Computed properties of Ca2Bi2O7 (Imma)

The starting structure is a guess, made by putting other elements into another crystal's structure, and relaxing or resizing it with learned potentials.

HSE06: hybrid DFT (VASP), gave the structure
r2SCAN: meta-GGA DFT (VASP), relaxed for itself
SevenNet-0: machine-learned potential, relaxed for itself

Computing times, on virtual CPUs of a shared Intel Xeon server
Method | k-points | One run
HSE06 (VASP) | 2×2×2 | 14 min on 16 CPUs
r2SCAN (VASP) | 4×4×4 | 3.2 min on 8 CPUs
TPSSh (VASP) | 2×2×2 | 7.7 min on 16 CPUs
SevenNet-0 | n/a | under 1 s on 1 CPU
One run is the wall time to compute the 22-atom cell from scratch, at fixed geometry with those k-points, plus any analysis of its bands, orbitals and charges, which differs between methods. Semilocal runs correct the energies, forces and stresses of HSE06 (VASP) for a coarse k-mesh, and a single run's time leaves them out.

Spin-orbit coupling is left out of the properties listed below, though the crystal holds Bi. The HSE06 k-mesh is coarse, which can put its gap about 0.05 eV off.

The crystal is orthorhombic (Imma). Its primitive cell in extended XYZ format, in Å:
22
Lattice="-3.8171 5.3111 3.822 3.8171 -5.3111 3.822 3.8171 5.3111 -3.822" pbc="T T T"
O 3.817 2.656 2.678
O 0 2.656 1.144
O 0 6.335 2.032
O 3.817 -1.024 1.79
O 3.817 4.287 -1.79
O 0 1.024 5.612
O 5.465 1.257 0.419
O -1.648 4.054 3.403
O 2.169 4.054 0.419
O 1.648 1.257 3.403
O 1.648 4.054 3.403
O 2.169 1.257 0.419
O 2.169 6.568 -0.419
O 1.648 -1.257 4.241
Ca 0 5.311 0
Ca 0 0 0
Ca 1.909 -2.656 1.911
Ca 1.909 2.656 -1.911
Bi 3.817 0 0
Bi 0 0 3.822
Bi -1.909 2.656 1.911
Bi 1.909 2.656 1.911

Property | Method and value
Band gap (eV) | HSE06 gives 1.99, r2SCAN gives 0.93
Formation energy (eV/atom) | HSE06 gives −1.708, r2SCAN gives −1.890, SevenNet-0 gives −1.725
Volume per atom (Å³) | HSE06 gives 14.09, r2SCAN gives 14.23, SevenNet-0 gives 14.77
Bulk modulus (GPa) | SevenNet-0 gives 103
Harmonic-mean electron mass (m_e) | r2SCAN gives 0.283

In HSE06 the valence edge is mainly O p; the conduction edge is mainly O p and Bi s.

At 0 K, SevenNet-0 finds it unstable, with imaginary vibration at the zone centre (down to 90i cm⁻¹).